Relaxed surfaces of Nb3AsS6 (P63/mcm)

Miller indices refer to the conventional cell with roughly a = 5.8 Å, c = 13.1 Å. A slab's termination, or an adsorbate's site, needn't be the most stable one. Unless it was free, the lattice is the bulk crystal's, which may come from another functional.

A (0001) slab (2 As, 6 Nb and 12 S atoms), relaxed in r2SCAN with the first 10 atoms held:
20
Lattice="5.7989 0 0 -2.8994 5.022 0 0 0 26.1253" pbc="T T F"
Nb 0 0 10.648
Nb 2.899 1.674 10.648
Nb 0 3.348 10.648
S 1.95 0 12.22
S -0.975 1.689 12.22
S 1.924 3.333 12.22
As 0 0 13.905
S 3.849 0 15.591
S 0.975 1.689 15.591
S -1.924 3.333 15.591
As 0 0 7.828
S 2.049 0 9.069
S -1.024 1.774 9.069
S 1.875 3.248 9.069
Nb 2.899 1.674 17.149
Nb 0 3.348 17.149
Nb 0 0 17.162
S 3.864 0 18.689
S 0.967 1.675 18.689
S -1.932 3.347 18.689
